Relaxed surfaces of ZrHfO4 (C2/m)

Miller indices refer to the conventional cell with roughly a = 12.9 Å, b = 4.0 Å, c = 6.9 Å, beta = 107.0°. A slab's termination, or an adsorbate's site, needn't be the most stable one. Unless it was free, the lattice is the bulk crystal's, which may come from another functional.

A (001) slab (4 Hf, 16 O and 4 Zr atoms), relaxed in r2SCAN:
24
Lattice="3.9764 0 0 -1.9882 6.5939 0 0 0 26.7908" pbc="T T F"
O 0 0.003 7.545
O 1.988 2.414 7.82
O 0 4.097 7.769
Hf 0 1.901 8.114
Zr 1.988 4.684 8.115
O 0 1.744 10.045
O 1.988 4.823 10.033
Zr 0 1.954 11.963
O 0 4.109 12.032
Hf 1.988 4.659 11.988
O 1.988 2.437 12.413
O 1.988 6.589 12.564
O 1.988 4.532 14.227
O 0 2.089 14.378
O 1.988 0.417 14.758
Zr 1.988 2.573 14.827
Hf 1.988 6.462 14.803
O 1.988 2.783 16.746
O 1.988 6.298 16.757
Hf 1.988 2.626 18.677
Zr 1.988 6.437 18.676
O 1.988 0.43 19.022
O 0 2.113 18.971
O 1.988 4.523 19.245

A (001) slab with F added as an adsorbate (1 F, 8 Hf, 32 O and 8 Zr atoms, net moment 1 μB), relaxed in r2SCAN with the first 34 atoms held:
49
Lattice="1.9882 6.5939 0 -7.9528 0 0 0 0 26.7908" pbc="T T F"
O -3.976 0.003 6.295
O 0 0.003 6.295
O -3.976 4.097 6.519
O 0 4.097 6.519
O -5.965 2.414 6.57
O -1.988 2.414 6.57
Hf -3.976 1.901 6.864
Hf 0 1.901 6.864
Zr -5.965 4.684 6.865
Zr -1.988 4.684 6.865
O -3.976 1.744 8.795
O 0 1.744 8.795
O -5.965 4.823 8.783
O -1.988 4.823 8.783
Zr -3.976 1.954 10.713
Zr 0 1.954 10.713
Hf -5.965 4.659 10.738
Hf -1.988 4.659 10.738
O -3.976 4.109 10.782
O 0 4.109 10.782
O -5.965 2.437 11.163
O -1.988 2.437 11.163
O -5.965 6.589 11.314
O -1.988 6.589 11.314
O -5.965 4.532 12.977
O -1.988 4.532 12.977
O -3.976 2.089 13.128
O 0 2.089 13.128
O -5.965 0.417 13.508
O -1.988 0.417 13.508
Zr -5.965 2.573 13.577
Zr -1.988 2.573 13.577
Hf -5.965 6.462 13.553
Hf -1.988 6.462 13.553
O -5.954 2.805 15.464
O -2.003 2.798 15.474
O -1.986 6.288 15.475
O -5.967 6.487 15.601
Hf -5.975 2.617 17.408
Hf -1.984 2.634 17.419
Zr -1.988 6.437 17.406
O -5.963 0.425 17.64
O -1.992 0.434 17.649
O -3.976 2.101 17.728
O -0.006 2.189 17.732
O -5.942 4.495 17.937
Zr -5.966 6.473 17.945
O -2.009 4.538 17.961
F 0.009 0.137 19.851

A (001) slab with F added as an adsorbate (1 F, 8 Hf, 32 O and 8 Zr atoms, net moment 1 μB), relaxed in r2SCAN with the first 34 atoms held:
49
Lattice="1.9882 6.5939 0 -7.9528 0 0 0 0 26.7908" pbc="T T F"
O -3.976 0.003 6.295
O 0 0.003 6.295
O -3.976 4.097 6.519
O 0 4.097 6.519
O -5.965 2.414 6.57
O -1.988 2.414 6.57
Hf -3.976 1.901 6.864
Hf 0 1.901 6.864
Zr -5.965 4.684 6.865
Zr -1.988 4.684 6.865
O -3.976 1.744 8.795
O 0 1.744 8.795
O -5.965 4.823 8.783
O -1.988 4.823 8.783
Zr -3.976 1.954 10.713
Zr 0 1.954 10.713
Hf -5.965 4.659 10.738
Hf -1.988 4.659 10.738
O -3.976 4.109 10.782
O 0 4.109 10.782
O -5.965 2.437 11.163
O -1.988 2.437 11.163
O -5.965 6.589 11.314
O -1.988 6.589 11.314
O -5.965 4.532 12.977
O -1.988 4.532 12.977
O -3.976 2.089 13.128
O 0 2.089 13.128
O -5.965 0.417 13.508
O -1.988 0.417 13.508
Zr -5.965 2.573 13.577
Zr -1.988 2.573 13.577
Hf -5.965 6.462 13.553
Hf -1.988 6.462 13.553
O -5.956 2.74 15.502
O -2.005 2.781 15.492
O -1.958 6.217 15.503
O -6.001 6.264 15.506
Hf -2.013 2.592 17.412
Zr -1.967 6.357 17.416
Zr 1.961 6.551 17.379
Hf -5.924 2.453 17.532
O -3.942 1.991 17.616
O -0.027 2.047 17.58
O -5.962 0.328 17.747
O -5.948 4.509 17.69
O -1.991 0.368 17.818
O -1.995 4.458 18.015
F -5.979 2.984 19.446

A (001) slab (8 Hf, 32 O and 8 Zr atoms), relaxed in r2SCAN with the first 34 atoms held:
48
Lattice="1.9882 6.5939 0 -7.9528 0 0 0 0 26.7908" pbc="T T F"
O -3.976 0.003 6.295
O 0 0.003 6.295
O -3.976 4.097 6.519
O 0 4.097 6.519
O -5.965 2.414 6.57
O -1.988 2.414 6.57
Hf -3.976 1.901 6.864
Hf 0 1.901 6.864
Zr -5.965 4.684 6.865
Zr -1.988 4.684 6.865
O -3.976 1.744 8.795
O 0 1.744 8.795
O -5.965 4.823 8.783
O -1.988 4.823 8.783
Zr -3.976 1.954 10.713
Zr 0 1.954 10.713
Hf -5.965 4.659 10.738
Hf -1.988 4.659 10.738
O -3.976 4.109 10.782
O 0 4.109 10.782
O -5.965 2.437 11.163
O -1.988 2.437 11.163
O -5.965 6.589 11.314
O -1.988 6.589 11.314
O -5.965 4.532 12.977
O -1.988 4.532 12.977
O -3.976 2.089 13.128
O 0 2.089 13.128
O -5.965 0.417 13.508
O -1.988 0.417 13.508
Zr -5.965 2.573 13.577
Zr -1.988 2.573 13.577
Hf -5.965 6.462 13.553
Hf -1.988 6.462 13.553
O -5.965 2.784 15.495
O -1.988 2.783 15.495
O -5.964 6.301 15.509
O -1.989 6.301 15.508
Hf -5.964 2.628 17.427
Hf -1.988 2.628 17.427
Zr -5.964 6.44 17.426
Zr -1.988 6.439 17.426
O -3.976 2.116 17.72
O 0 2.115 17.721
O -5.964 0.433 17.772
O -1.989 0.432 17.772
O -5.964 4.526 17.996
O -1.989 4.525 17.995

A (001) slab (8 Hf, 32 O and 8 Zr atoms), relaxed in HSE06+D4 with the first 34 atoms held:
48
Lattice="1.9882 6.5939 0 -7.9528 0 0 0 0 26.7908" pbc="T T F"
O -3.976 0.003 6.295
O 0 0.003 6.295
O -3.976 4.097 6.519
O 0 4.097 6.519
O -5.965 2.414 6.57
O -1.988 2.414 6.57
Hf -3.976 1.901 6.864
Hf 0 1.901 6.864
Zr -5.965 4.684 6.865
Zr -1.988 4.684 6.865
O -3.976 1.744 8.795
O 0 1.744 8.795
O -5.965 4.823 8.783
O -1.988 4.823 8.783
Zr -3.976 1.954 10.713
Zr 0 1.954 10.713
Hf -5.965 4.659 10.738
Hf -1.988 4.659 10.738
O -3.976 4.109 10.782
O 0 4.109 10.782
O -5.965 2.437 11.163
O -1.988 2.437 11.163
O -5.965 6.589 11.314
O -1.988 6.589 11.314
O -5.965 4.532 12.977
O -1.988 4.532 12.977
O -3.976 2.089 13.128
O 0 2.089 13.128
O -5.965 0.417 13.508
O -1.988 0.417 13.508
Zr -5.965 2.573 13.577
Zr -1.988 2.573 13.577
Hf -5.965 6.462 13.553
Hf -1.988 6.462 13.553
O -5.965 2.786 15.48
O -1.988 2.786 15.48
O -5.964 6.308 15.504
O -1.988 6.308 15.504
Hf -5.965 2.633 17.408
Hf -1.988 2.633 17.408
Zr -5.964 6.446 17.407
Zr -1.988 6.446 17.407
O -5.964 0.438 17.742
O -1.988 0.438 17.742
O -3.976 2.114 17.699
O 0 2.114 17.699
O -5.964 4.536 17.963
O -1.988 4.536 17.963

A (001) slab with F added as an adsorbate (1 F, 8 Hf, 32 O and 8 Zr atoms, net moment 1 μB), relaxed in HSE06+D4 with the first 34 atoms held:
49
Lattice="1.9882 6.5939 0 -7.9528 0 0 0 0 26.7908" pbc="T T F"
O -3.976 0.003 6.295
O 0 0.003 6.295
O -3.976 4.097 6.519
O 0 4.097 6.519
O -5.965 2.414 6.57
O -1.988 2.414 6.57
Hf -3.976 1.901 6.864
Hf 0 1.901 6.864
Zr -5.965 4.684 6.865
Zr -1.988 4.684 6.865
O -3.976 1.744 8.795
O 0 1.744 8.795
O -5.965 4.823 8.783
O -1.988 4.823 8.783
Zr -3.976 1.954 10.713
Zr 0 1.954 10.713
Hf -5.965 4.659 10.738
Hf -1.988 4.659 10.738
O -3.976 4.109 10.782
O 0 4.109 10.782
O -5.965 2.437 11.163
O -1.988 2.437 11.163
O -5.965 6.589 11.314
O -1.988 6.589 11.314
O -5.965 4.532 12.977
O -1.988 4.532 12.977
O -3.976 2.089 13.128
O 0 2.089 13.128
O -5.965 0.417 13.508
O -1.988 0.417 13.508
Zr -5.965 2.573 13.577
Zr -1.988 2.573 13.577
Hf -5.965 6.462 13.553
Hf -1.988 6.462 13.553
O -5.968 2.807 15.449
O -1.986 2.794 15.458
O -1.988 6.31 15.476
O -5.967 6.486 15.613
Hf -5.974 2.63 17.395
Hf -1.981 2.642 17.404
Zr -1.989 6.456 17.396
O -5.961 0.441 17.661
O -1.993 0.446 17.663
O -3.975 2.114 17.682
O -0.004 2.183 17.721
O -5.946 4.517 17.908
O -2.004 4.553 17.926
Zr -5.965 6.492 17.973
F -0.001 0.121 19.874
